Relaxed structures from a DFT study of the gas-phase protolysis SiF4 + CH3OH → SiF3OCH3 + HF

They can include metastable forms and fragments. Learned potentials proposed many of the starting structures.

A free molecule (1 C, 3 F, 3 H, 1 O and 1 Si atoms, singlet), relaxed in ωB97X-D3(BJ):
9
pbc="F F F"
C 0.869 -0.926 -0.569
H 1.63 -0.168 -0.814
H 1.115 -1.391 0.399
H 0.872 -1.7 -1.349
O -0.433 -0.344 -0.537
Si -0.889 0.824 0.457
F -2.389 1.185 0.155
F -0.767 0.395 1.973
F -0.009 2.125 0.285
